Relaxed structures from a DFT study of interstitial H in amorphous In-Ga-Zn oxide (In:Ga:Zn = 2:3:1)

They can include metastable forms and reference structures, such as a clean host or a free molecule. Learned potentials proposed many of the starting structures, and made any amorphous part.

A periodic cell (Ga36HIn24O102Zn12, charge +1), relaxed in HSE06:
175
Lattice="12.983 0 0 0 12.983 0 0 0 12.983" pbc="T T T"
O 10.387 5.555 0.012
O 2.939 11.709 0.042
Ga 4.737 12.406 0.046
O 0.179 4.268 0.144
Ga 8.936 4.39 0.107
In 2.116 9.751 0.242
Ga 9.936 9.23 0.454
O 6.489 12.298 0.453
O 5.368 9.676 0.649
In 7.589 1.022 0.765
Ga 6.232 6.169 0.87
O 0.28 12.636 0.877
Ga 4.989 3.255 0.955
Ga 11.947 5.371 0.978
Zn 7.071 10.55 0.981
Zn 1.877 3.56 1.118
O 12.558 7.131 1.121
O 4.2 0.641 1.348
O 11.678 2.26 1.425
O 8.786 3.042 1.362
In 2.196 12.969 1.554
H 8.094 8.017 1.714
O 11.152 9.825 1.675
O 5.945 4.667 1.85
O 9.056 8.218 1.828
O 9.307 0.198 1.946
O 0.664 9.968 1.922
In 2.136 6.943 2.017
O 6.546 7.535 2.017
O 3.038 9.011 1.99
Ga 10.106 1.876 2.131
Ga 4.883 8.543 2.091
Zn 12.231 11.482 2.061
O 1.667 1.883 2.212
Ga 12.303 8.498 2.374
O 1.682 4.966 2.502
O 4.235 2.945 2.606
O 6.796 1.66 2.656
Ga 12.849 1.711 2.689
O 11.614 5.069 2.756
Ga 5.08 1.124 2.925
O 7.761 10.66 2.869
O 4 6.777 2.975
O 12.244 0.096 3.349
In 7.794 3.413 3.309
Ga 9.049 11.964 3.304
O 0.794 7.827 3.413
Ga 1.753 10.045 3.434
O 2.444 11.831 3.355
O 8.479 5.388 3.54
Ga 9.385 9.089 3.495
Ga 0.234 4.636 3.582
In 4.653 4.784 3.615
Zn 7.176 6.822 3.735
O 5.303 12.171 3.696
O 9.69 2.425 3.844
O 11.007 8.055 3.815
O 5.318 9.182 3.796
Ga 6.301 10.697 4.021
O 10.159 10.67 4.026
O 0.226 2.916 4.084
In 10.334 6.07 4.075
Zn 2.323 2.369 4.163
O 4.063 1.196 4.516
Ga 3.695 12.333 4.621
O 8.245 8.195 4.654
O 0.29 10.697 4.67
O 6.364 3.754 4.804
O 8.49 12.903 4.782
O 2.507 9.216 4.924
O 5.664 6.256 4.959
In 4.144 7.862 4.978
O 0.25 5.642 5.123
Ga 9.713 1.238 5.237
O 3.495 3.846 5.155
Ga 0.966 7.392 5.18
Zn 11.581 9.938 5.306
In 0.023 12.759 5.27
O 1.542 1.13 5.583
O 2.572 6.704 5.774
O 6.868 10.673 5.787
O 10.755 5.221 5.875
O 11.113 0.365 6.035
In 5.165 2.332 6.015
Ga 6.518 5.127 6.237
O 0.02 8.509 6.319
O 3.436 11.655 6.293
Ga 7.492 12.324 6.276
Ga 2.78 4.994 6.412
In 7.091 8.513 6.364
O 8.959 2.384 6.453
Ga 12.625 4.756 6.646
In 1.614 10.203 6.554
O 6.517 0.859 6.664
Ga 10.008 3.829 6.801
O 5.033 8.495 6.815
O 10.638 10.536 6.94
O 7.437 6.519 7.022
Ga 1.782 2.082 7.138
O 1.416 3.932 7.071
O 11.712 3.257 7.231
O 0.417 11.742 7.154
O 3.622 1.672 7.384
O 6.013 3.746 7.365
Ga 10.624 12.303 7.515
O 8.759 12.578 7.635
O 3.923 5.516 7.737
Ga 3.756 12.853 7.75
O 12.874 6.098 7.947
Ga 12.264 7.838 7.893
O 10.433 7.853 7.928
Zn 4.537 10.194 7.852
In 7.978 1.541 8.129
O 9.058 4.591 8.088
Zn 9.107 6.476 8.117
O 7.959 9.162 8.148
O 2.72 9.283 8.115
Ga 9.768 9.551 8.201
O 5.264 11.941 8.335
In 4.012 7.455 8.534
O 0.852 1.44 8.562
Ga 0.659 12.557 8.811
In 11.858 2.092 8.947
O 11.647 12.939 8.897
O 2.561 12.218 8.952
In 4.988 4.315 9.086
O 12.782 9.063 9.158
O 9.698 2.055 9.362
O 5.199 9.112 9.473
Ga 7.023 9.454 9.688
O 6.827 1.132 9.782
In 0.645 5.451 9.761
O 9.971 10.347 9.804
Zn 8.85 4.109 9.869
O 2.289 7.101 9.899
Ga 5.987 12.494 9.944
In 1.728 9.107 9.99
O 12.525 3.709 10.135
O 4.982 6.244 10.099
O 6.851 4.225 10.183
O 4.345 2.767 10.298
O 9.118 6.228 10.267
O 7.199 11.158 10.367
O 0.709 11.801 10.562
O 2.283 4.593 10.658
In 11.756 9.875 10.827
In 7.025 6.232 10.852
O 12.285 6.51 10.949
Zn 2.83 11.85 10.859
Zn 6.191 2.494 11.003
O 7.082 8.296 11.129
Ga 9.813 1.75 11.195
O 4.642 12.599 11.197
Ga 2.891 2.992 11.345
Ga 10.5 6.628 11.412
O 3.235 9.679 11.371
In 9.054 11.536 11.35
O 11.663 1.6 11.459
O 9.27 3.425 11.608
In 3.337 6.1 11.604
In 5.12 8.837 11.74
Ga 12.888 3.02 11.801
O 0.572 9.306 11.828
O 8.798 0.521 12.018
O 1.476 2.021 11.958
O 10.642 8.383 11.983
O 11.072 11.436 12.007
In 12.598 12.808 11.984
Zn 0.267 7.445 12.318
O 4.963 6.89 12.714
O 7.601 5.615 12.785
O 6.185 2.37 12.894
O 2.132 7.176 12.938
O 8.607 10.296 12.911
O 3.519 3.88 12.951

A periodic cell (Ga36HIn24O102Zn12, charge +1), relaxed in r2SCAN:
175
Lattice="12.983 0 0 0 12.983 0 0 0 12.983" pbc="T T T"
O 0.117 4.301 0.071
Ga 8.904 4.407 0.097
O 2.869 11.64 0.061
Ga 4.816 12.094 0.149
In 2.083 9.672 0.23
O 6.599 12.293 0.53
Ga 9.879 8.938 0.579
O 5.315 9.973 0.559
In 7.609 1.067 0.781
Ga 6.181 6.224 0.832
Ga 4.926 3.255 0.966
Zn 1.75 3.508 1.035
Ga 11.908 5.384 0.976
Zn 7.202 10.545 1.007
O 0.232 12.838 0.997
O 12.639 7.109 1.165
O 11.624 2.278 1.308
O 4.269 0.456 1.391
O 8.743 3.078 1.375
O 11.205 9.777 1.599
In 2.259 12.912 1.594
O 5.805 4.723 1.807
O 9.344 0.234 1.946
O 3.053 8.883 1.925
O 0.699 10.007 1.935
In 2.06 6.824 2.009
O 6.284 7.607 1.982
O 9.206 7.982 2.003
Ga 4.879 8.806 2.014
Zn 12.166 11.428 2.026
Ga 10.086 1.956 2.136
O 1.637 1.862 2.275
Ga 12.799 1.423 2.381
Ga 12.306 8.493 2.416
O 1.494 4.823 2.465
O 4.237 2.852 2.638
O 6.831 1.664 2.718
O 11.493 5.128 2.747
Ga 5.151 1.024 2.933
O 7.85 10.615 2.891
O 3.707 6.58 3.249
Ga 9.127 11.993 3.301
In 7.768 3.432 3.389
Ga 9.393 9.116 3.446
O 2.477 11.794 3.408
O 12.151 12.978 3.351
O 8.378 5.408 3.505
O 0.828 7.845 3.454
Ga 1.697 10.034 3.498
Ga 0.06 4.571 3.569
In 4.672 4.776 3.649
Zn 7.184 6.945 3.578
O 5.4 12.136 3.706
O 5.262 9.276 3.771
O 9.669 2.462 3.852
O 12.672 2.804 3.936
Zn 2.591 2.34 3.989
In 10.184 6.25 3.996
O 11.123 8.165 3.964
O 10.228 10.689 3.984
Ga 6.404 10.666 4.057
O 4.085 1.103 4.531
Ga 3.795 12.219 4.636
H 0.226 2.408 4.681
O 8.327 8.139 4.681
O 0.3 10.692 4.72
O 8.524 12.895 4.792
O 6.247 3.788 4.855
In 4.143 7.842 4.946
O 2.535 9.222 4.94
O 5.761 6.361 4.954
O 3.432 3.808 5.139
O 0.442 5.521 5.109
Ga 9.721 1.264 5.241
Ga 1.01 7.365 5.22
Zn 11.573 9.84 5.28
In 0.017 12.762 5.267
O 1.299 1.507 5.447
O 10.797 5.268 5.734
O 6.939 10.627 5.815
In 5.183 2.286 6.011
O 11.134 0.427 6.064
O 2.569 6.804 6.087
O 0.042 8.505 6.332
O 3.466 11.654 6.331
Ga 7.545 12.291 6.301
O 8.932 2.449 6.405
Ga 2.811 5.007 6.394
Ga 6.284 5.18 6.398
In 7.116 8.422 6.374
O 6.488 0.781 6.632
Ga 12.6 4.824 6.626
In 1.613 10.198 6.582
Ga 10.019 3.892 6.681
O 5.04 8.527 6.78
O 10.678 10.567 6.937
Ga 1.771 2.167 7.132
O 11.744 3.258 7.09
O 0.527 11.852 7.14
O 7.315 6.486 7.246
O 3.588 1.663 7.333
O 1.488 4.038 7.251
O 4.376 5.417 7.401
O 6.231 3.523 7.457
Ga 10.616 12.335 7.524
O 8.768 12.645 7.657
Ga 3.791 12.86 7.789
O 12.813 6.133 7.916
O 10.411 7.883 7.915
Ga 12.239 7.878 7.902
Zn 4.576 10.198 7.853
In 7.861 1.667 8.079
O 9.27 4.641 8.104
O 7.985 9.199 8.124
O 2.756 9.315 8.121
Zn 9.085 6.51 8.175
Ga 9.791 9.597 8.209
In 4.062 7.407 8.399
O 5.288 11.934 8.38
O 0.844 1.49 8.543
Ga 0.685 12.607 8.844
In 11.802 2.111 8.858
O 11.668 12.947 8.899
O 2.589 12.295 9.016
In 5.043 4.188 9.071
O 12.772 9.115 9.151
O 9.649 2.07 9.318
O 5.241 9.082 9.44
In 0.664 5.408 9.664
O 2.315 7.037 9.747
Ga 7.075 9.444 9.678
O 6.796 1.128 9.791
Zn 8.868 4.104 9.84
O 9.984 10.336 9.848
O 4.948 6.154 9.972
In 1.728 9.053 9.953
Ga 6.022 12.459 10.003
O 12.465 3.726 10.056
O 6.87 4.181 10.211
O 4.334 2.676 10.318
O 9.088 6.226 10.261
O 7.241 11.127 10.419
O 2.299 4.539 10.585
O 0.733 11.822 10.601
In 6.981 6.224 10.834
O 12.3 6.493 10.872
In 11.756 9.88 10.901
Zn 2.851 11.808 10.892
Zn 6.203 2.453 11.055
O 7.108 8.292 11.129
Ga 9.766 1.735 11.151
Ga 2.85 2.942 11.329
O 4.705 12.39 11.295
O 11.622 1.617 11.399
Ga 10.511 6.604 11.357
O 3.213 9.633 11.351
In 9.091 11.494 11.45
In 3.337 6.092 11.51
O 9.24 3.416 11.604
Ga 12.791 3.061 11.735
In 5.141 8.901 11.672
O 0.572 9.229 11.814
O 8.776 0.512 12.015
O 1.382 2.03 11.97
O 10.677 8.32 12.016
In 12.648 12.895 12.001
O 11.134 11.502 12.052
Zn 0.245 7.361 12.298
O 4.992 6.919 12.556
O 7.561 5.624 12.788
O 6.161 2.388 12.935
O 2.115 7.072 12.901
O 8.677 10.142 12.943
O 3.44 3.81 12.956
O 10.376 5.556 12.955

A periodic cell (Ga36HIn24O102Zn12, charge +1), relaxed in HSE06:
175
Lattice="12.983 0 0 0 12.983 0 0 0 12.983" pbc="T T T"
O 3.466 3.79 0.018
O 0.102 4.275 0.109
Ga 8.88 4.402 0.084
O 2.887 11.641 0.077
Ga 4.811 12.101 0.148
In 2.096 9.675 0.237
O 6.594 12.285 0.499
Ga 9.88 8.966 0.59
O 5.32 9.951 0.563
In 7.603 1.047 0.752
Ga 6.156 6.21 0.835
Ga 4.955 3.225 0.984
Ga 11.883 5.372 0.974
Zn 7.195 10.537 0.997
O 0.259 12.841 0.968
Zn 1.771 3.526 1.06
O 12.574 7.098 1.171
O 11.611 2.238 1.319
O 4.279 0.459 1.401
O 8.759 3.081 1.37
O 11.221 9.778 1.606
In 2.273 12.92 1.592
O 5.841 4.698 1.816
O 3.062 8.91 1.939
O 0.718 10.01 1.922
O 9.326 0.222 1.955
In 2.088 6.839 2.035
O 6.31 7.592 1.97
O 9.19 8.014 1.991
Ga 4.885 8.765 2.012
Zn 12.209 11.423 2.014
Ga 10.078 1.927 2.144
O 1.648 1.861 2.271
Ga 12.815 1.412 2.368
Ga 12.291 8.48 2.415
O 1.503 4.849 2.492
O 6.836 1.659 2.668
O 4.26 2.853 2.66
O 11.477 5.088 2.742
Ga 5.177 1 2.942
O 7.823 10.628 2.886
O 3.787 6.597 3.171
In 7.789 3.433 3.326
Ga 9.104 11.973 3.299
O 12.189 12.96 3.331
O 0.827 7.865 3.436
O 2.462 11.828 3.413
Ga 9.381 9.093 3.456
Ga 1.718 10.041 3.479
Ga 0.052 4.548 3.553
In 4.692 4.775 3.649
O 8.393 5.412 3.573
Zn 7.202 6.962 3.569
O 5.385 12.113 3.702
O 5.288 9.229 3.769
O 9.656 2.443 3.855
O 12.691 2.785 3.929
Zn 2.644 2.33 3.989
In 10.222 6.19 4.039
O 11.105 8.121 3.963
O 10.199 10.666 3.987
Ga 6.39 10.644 4.054
O 4.141 1.103 4.549
Ga 3.79 12.224 4.637
H 0.261 2.382 4.65
O 8.267 8.196 4.679
O 0.296 10.668 4.703
O 6.339 3.749 4.807
O 8.514 12.886 4.787
O 5.73 6.306 4.945
In 4.13 7.831 4.935
O 2.591 9.286 4.918
O 0.291 5.538 5.086
Ga 9.717 1.244 5.239
O 3.494 3.826 5.165
Ga 0.926 7.322 5.182
In 0.037 12.735 5.238
Zn 11.565 9.838 5.27
O 1.32 1.462 5.403
O 10.742 5.244 5.804
O 6.896 10.651 5.822
O 2.528 6.757 5.884
O 11.139 0.377 6.017
In 5.204 2.318 6.032
Ga 6.507 5.153 6.231
O 0.053 8.487 6.331
O 3.488 11.653 6.331
Ga 7.527 12.305 6.287
Ga 2.774 5.011 6.397
In 7.096 8.455 6.38
O 8.955 2.381 6.46
In 1.623 10.173 6.552
O 6.538 0.834 6.679
Ga 10.001 3.847 6.736
Ga 12.59 4.791 6.652
O 5.028 8.496 6.784
O 10.699 10.529 6.948
Ga 1.772 2.139 7.081
O 11.714 3.246 7.146
O 1.413 3.985 7.108
O 7.423 6.495 7.103
O 0.551 11.829 7.113
O 3.587 1.653 7.305
O 6.052 3.736 7.365
Ga 10.661 12.302 7.493
O 8.797 12.567 7.636
O 3.981 5.51 7.682
Zn 4.568 10.21 7.823
Ga 3.796 12.865 7.777
O 12.844 6.119 7.934
O 10.435 7.867 7.933
Ga 12.26 7.867 7.907
O 9.173 4.6 8.106
Zn 9.122 6.482 8.142
O 7.983 9.178 8.134
O 2.733 9.31 8.126
In 7.985 1.515 8.15
Ga 9.79 9.573 8.213
O 5.295 11.953 8.375
O 0.86 1.474 8.502
In 4.015 7.465 8.473
Ga 0.71 12.598 8.816
In 11.847 2.096 8.888
O 11.697 12.937 8.864
O 2.603 12.282 8.995
In 4.996 4.316 9.069
O 12.764 9.101 9.169
O 9.7 2.035 9.351
O 5.232 9.134 9.443
In 0.653 5.453 9.724
Ga 7.065 9.468 9.677
O 6.808 1.128 9.806
O 2.271 7.101 9.837
O 9.971 10.311 9.85
Zn 8.825 4.1 9.855
In 1.71 9.11 9.975
Ga 6.013 12.465 10.005
O 12.515 3.72 10.064
O 4.969 6.257 10.052
O 6.836 4.229 10.178
O 4.324 2.773 10.292
O 9.087 6.227 10.259
O 7.255 11.151 10.4
O 0.772 11.864 10.593
O 2.267 4.613 10.691
In 6.997 6.249 10.837
O 12.281 6.496 10.918
In 11.725 9.84 10.903
Zn 2.851 11.854 10.894
Zn 6.172 2.503 11.019
O 7.085 8.312 11.124
Ga 9.807 1.738 11.186
O 4.701 12.411 11.295
O 11.66 1.616 11.407
Ga 2.876 3.002 11.354
Ga 10.492 6.604 11.375
O 3.212 9.629 11.367
In 9.097 11.493 11.441
In 3.312 6.178 11.542
O 9.207 3.399 11.601
Ga 12.842 3.057 11.742
In 5.134 8.902 11.681
O 0.56 9.267 11.825
O 8.818 0.504 12.027
O 1.427 2.05 11.955
O 10.654 8.319 12.027
O 11.143 11.495 12.005
In 12.652 12.872 11.99
Zn 0.22 7.406 12.333
O 4.934 6.964 12.636
O 7.53 5.613 12.775
O 6.173 2.383 12.911
O 10.353 5.535 12.95
O 8.693 10.174 12.946
O 2.084 7.118 12.952

A periodic cell (Ga36HIn24O102Zn12, charge +1), relaxed in r2SCAN:
175
Lattice="12.983 0 0 0 12.983 0 0 0 12.983" pbc="T T T"
O 8.755 10.252 0.049
O 2.885 11.793 0
O 0.126 4.072 0.064
Ga 8.852 4.338 0.105
In 2.147 9.802 0.169
Ga 4.765 12.339 0.168
Ga 9.79 8.841 0.518
O 5.382 9.932 0.541
O 6.521 12.352 0.662
O 0.006 12.947 0.733
In 7.628 1.078 0.804
Ga 6.118 6.198 0.784
Ga 11.946 5.195 0.913
H 12.485 0.792 1.043
Ga 4.788 3.138 0.952
Zn 7.199 10.613 1.025
Zn 12.134 11.13 0.983
O 12.68 6.919 1.133
Zn 1.682 3.337 1.164
O 8.818 2.955 1.353
O 11.336 9.475 1.418
O 4.105 0.519 1.478
O 11.827 2.091 1.684
O 5.491 4.753 1.655
O 0.944 10.654 1.738
In 2.043 12.802 1.676
O 3.072 8.839 1.771
In 2.1 6.906 1.912
O 9.045 7.989 1.932
O 9.372 0.154 1.979
O 6.146 7.514 2.012
Ga 4.889 8.858 1.993
Ga 10.135 1.843 2.192
O 1.56 4.914 2.315
Ga 12.089 8.149 2.422
O 1.484 1.73 2.475
O 6.811 1.637 2.745
O 4.181 2.848 2.68
O 11.572 4.994 2.704
O 7.853 10.645 2.929
Ga 5.09 1.06 2.967
Ga 12.742 1.926 3.264
O 8.299 5.314 3.346
O 0.757 8.209 3.3
O 3.51 6.6 3.402
Ga 9.217 11.92 3.359
In 7.813 3.293 3.509
Ga 9.327 8.986 3.457
Ga 1.477 10.197 3.489
O 2.507 11.811 3.51
Ga 0.244 4.821 3.551
In 4.605 4.796 3.602
Zn 7.134 6.882 3.561
O 5.221 9.345 3.753
O 5.389 12.191 3.766
O 9.729 2.481 3.876
In 10.135 5.978 3.906
O 10.962 7.883 3.866
O 10.288 10.506 3.916
O 11.719 0.657 4.145
Zn 2.484 2.364 4.148
Ga 6.394 10.723 4.076
O 0.265 3.248 4.41
O 4.115 1.169 4.608
O 8.207 8.114 4.658
Ga 3.786 12.304 4.713
O 6.239 3.823 4.831
O 0.263 10.921 4.794
O 5.715 6.367 4.915
In 4.149 7.903 4.936
O 2.394 9.216 4.908
O 8.888 12.814 4.936
O 0.43 5.89 5.034
O 3.408 3.88 5.126
Ga 1.103 7.645 5.161
Ga 10.121 1.225 5.272
Zn 11.569 10.059 5.359
O 1.576 1.235 5.609
O 10.797 5.245 5.69
In 12.981 12.891 5.66
O 7.013 10.669 5.814
In 5.268 2.307 6.002
O 2.583 6.934 6.213
O 12.961 8.651 6.288
Ga 7.708 12.303 6.334
O 9.065 2.386 6.357
Ga 12.667 4.845 6.44
Ga 2.825 5.104 6.352
Ga 6.263 5.216 6.37
In 7.106 8.475 6.382
O 3.503 11.693 6.414
O 6.599 0.786 6.574
In 1.669 10.274 6.601
O 11.229 0.6 6.728
Ga 10.047 3.888 6.679
O 5.028 8.607 6.76
O 11.792 3.338 7.037
O 10.662 10.662 7.025
Ga 1.874 2.223 7.136
O 1.511 4.093 7.197
O 7.309 6.524 7.203
O 4.423 5.419 7.327
O 3.718 1.792 7.417
O 6.313 3.543 7.436
O 0.47 11.73 7.363
O 12.78 6.121 7.824
Ga 12.233 7.864 7.818
Ga 3.924 12.971 7.813
O 10.396 7.881 7.92
Zn 4.598 10.269 7.897
Ga 10.592 12.304 7.948
O 8.739 12.6 7.861
In 7.917 1.709 8.034
O 9.206 4.617 8.064
O 7.991 9.221 8.145
Zn 9.059 6.496 8.152
O 2.766 9.397 8.155
Ga 9.789 9.586 8.216
In 3.991 7.436 8.302
O 0.836 1.475 8.444
O 5.378 11.987 8.405
In 11.783 2.063 8.658
Ga 0.865 12.627 8.907
In 5.043 4.178 9.002
O 2.734 12.494 9.079
O 12.751 9.001 9.171
O 9.695 2.052 9.296
O 11.75 12.948 9.324
O 5.244 9.117 9.442
In 0.595 5.345 9.562
O 2.258 7.052 9.665
Ga 7.06 9.48 9.681
O 6.846 1.224 9.782
Zn 8.788 4.124 9.815
O 4.902 6.185 9.842
O 10.091 10.481 9.795
O 12.368 3.661 9.962
In 1.71 9.09 9.961
Ga 6.13 12.535 10.017
O 6.799 4.244 10.212
O 9.053 6.178 10.245
O 4.319 2.733 10.302
O 7.285 11.145 10.451
O 2.195 4.505 10.593
O 0.884 11.645 10.554
In 6.92 6.254 10.857
O 12.29 6.396 10.893
In 11.742 9.71 10.891
Zn 2.977 11.853 10.897
Ga 9.708 1.746 11.127
Zn 6.182 2.508 11.072
O 7.143 8.321 11.122
Ga 2.756 2.842 11.234
In 3.321 6.103 11.336
Ga 10.494 6.488 11.335
O 3.235 9.687 11.317
O 4.802 12.518 11.304
O 1.246 1.808 11.548
In 9.146 11.485 11.457
Ga 12.767 2.999 11.614
O 9.002 3.36 11.57
In 12.614 12.948 11.555
O 11.459 1.673 11.722
In 5.155 8.918 11.668
O 10.525 8.246 11.915
O 0.567 9.163 11.868
O 8.779 0.464 12.011
O 11.287 11.38 12.124
Zn 0.317 7.258 12.266
O 5.059 6.867 12.381
O 7.572 5.625 12.825
O 2.164 6.981 12.802
O 10.391 5.411 12.922
O 6.118 2.348 12.956
O 3.239 3.414 12.964

A periodic cell (Ga36HIn24O102Zn12, charge +1), relaxed in HSE06:
175
Lattice="12.983 0 0 0 12.983 0 0 0 12.983" pbc="T T T"
O 8.759 10.274 0.048
O 2.912 11.803 0.004
O 0.127 4.045 0.08
Ga 8.856 4.319 0.102
Ga 4.758 12.432 0.131
In 2.179 9.817 0.17
Ga 9.786 8.869 0.533
O 5.415 9.844 0.546
O 6.503 12.343 0.613
O 0.015 12.933 0.706
In 7.62 1.056 0.795
Ga 6.13 6.168 0.8
Ga 11.953 5.172 0.919
H 12.483 0.76 1.018
Ga 4.807 3.128 0.955
Zn 7.181 10.603 1.016
Zn 12.159 11.101 0.969
O 12.654 6.9 1.133
Zn 1.721 3.36 1.166
O 8.806 2.937 1.346
O 11.339 9.466 1.441
O 4.097 0.558 1.467
O 11.793 2.05 1.67
O 5.559 4.706 1.679
O 3.082 8.821 1.742
O 0.969 10.652 1.732
In 2.049 12.81 1.662
In 2.115 6.91 1.915
O 9.001 8.03 1.918
O 9.339 0.142 1.993
O 6.143 7.459 2.042
Ga 4.896 8.804 1.997
Ga 10.111 1.819 2.203
O 1.559 4.938 2.32
O 1.484 1.723 2.439
Ga 12.078 8.12 2.422
O 6.787 1.64 2.713
O 4.157 2.863 2.673
O 11.591 4.952 2.709
O 7.8 10.673 2.927
Ga 5.074 1.073 2.97
Ga 12.746 1.917 3.219
O 0.745 8.192 3.296
O 8.32 5.3 3.372
O 3.56 6.607 3.358
Ga 9.178 11.896 3.361
In 7.789 3.292 3.477
Ga 9.318 8.943 3.471
Ga 1.46 10.227 3.497
O 2.469 11.854 3.512
Ga 0.26 4.811 3.563
In 4.614 4.789 3.601
Zn 7.142 6.859 3.594
O 5.203 9.329 3.749
O 10.927 7.819 3.834
O 5.345 12.194 3.76
O 9.69 2.468 3.875
In 10.166 5.9 3.922
O 10.243 10.477 3.929
O 11.728 0.676 4.138
Zn 2.469 2.386 4.15
Ga 6.349 10.726 4.071
O 0.315 3.216 4.366
O 4.125 1.193 4.614
O 8.168 8.137 4.673
Ga 3.753 12.338 4.711
O 6.241 3.805 4.807
O 0.233 10.935 4.782
O 5.693 6.352 4.929
In 4.128 7.899 4.93
O 2.371 9.24 4.894
O 8.893 12.804 4.935
O 0.378 5.887 5.041
O 3.419 3.91 5.131
Ga 1.069 7.644 5.145
Ga 10.122 1.219 5.26
Zn 11.548 10.092 5.368
O 1.59 1.227 5.612
In 0.011 12.906 5.64
O 10.795 5.22 5.721
O 6.979 10.691 5.806
In 5.285 2.32 6.01
O 2.555 6.936 6.131
O 12.954 8.652 6.293
Ga 7.702 12.308 6.318
O 9.097 2.364 6.389
Ga 2.825 5.123 6.355
Ga 6.244 5.249 6.378
In 7.087 8.498 6.391
O 3.494 11.7 6.401
Ga 12.671 4.857 6.48
O 6.632 0.816 6.585
In 1.665 10.266 6.597
O 11.244 0.589 6.698
Ga 10.056 3.871 6.72
O 5.013 8.604 6.753
Ga 1.882 2.228 7.128
O 11.804 3.347 7.078
O 10.673 10.652 7.054
O 1.511 4.094 7.17
O 7.303 6.553 7.199
O 0.485 11.736 7.337
O 3.722 1.787 7.4
O 6.251 3.62 7.41
O 4.372 5.491 7.373
Ga 12.236 7.876 7.83
O 8.758 12.574 7.842
Ga 3.914 12.974 7.796
O 12.799 6.134 7.857
O 10.401 7.886 7.941
Zn 4.581 10.28 7.884
Ga 10.618 12.312 7.917
In 7.981 1.643 8.052
O 9.2 4.619 8.078
O 7.983 9.239 8.143
Zn 9.051 6.499 8.154
O 2.751 9.401 8.154
Ga 9.781 9.586 8.235
In 4.019 7.468 8.344
O 0.845 1.474 8.432
O 5.37 12.001 8.391
In 11.814 2.067 8.686
Ga 0.871 12.627 8.886
In 5.05 4.236 9.008
O 2.734 12.482 9.054
O 12.76 8.992 9.198
O 9.728 2.031 9.301
O 11.765 12.938 9.298
O 5.235 9.13 9.438
In 0.581 5.365 9.606
O 2.289 7.083 9.686
Ga 7.046 9.491 9.677
O 6.868 1.22 9.773
Zn 8.784 4.135 9.829
O 10.077 10.435 9.832
O 4.924 6.212 9.875
O 12.398 3.659 9.982
In 1.72 9.098 9.972
Ga 6.124 12.543 9.999
O 6.801 4.261 10.215
O 4.322 2.784 10.278
O 9.057 6.184 10.266
O 7.276 11.155 10.439
O 0.904 11.677 10.547
O 2.199 4.542 10.599
In 6.933 6.254 10.88
O 12.286 6.405 10.923
In 11.732 9.669 10.906
Zn 2.972 11.884 10.889
Zn 6.171 2.516 11.05
Ga 9.73 1.739 11.132
O 7.122 8.319 11.102
Ga 2.777 2.883 11.233
In 3.328 6.119 11.348
O 3.25 9.684 11.324
O 4.787 12.584 11.274
Ga 10.49 6.483 11.367
O 1.296 1.827 11.545
In 9.139 11.477 11.45
In 12.599 12.912 11.542
Ga 12.805 2.977 11.623
O 9.025 3.348 11.567
O 11.495 1.652 11.68
In 5.155 8.89 11.679
O 10.526 8.236 11.948
O 0.584 9.181 11.876
O 8.811 0.453 12.013
O 11.299 11.35 12.113
Zn 0.322 7.278 12.292
O 5.065 6.846 12.405
O 7.577 5.606 12.827
O 2.162 6.957 12.814
O 6.105 2.309 12.937
O 10.395 5.386 12.934
O 3.274 3.452 12.957
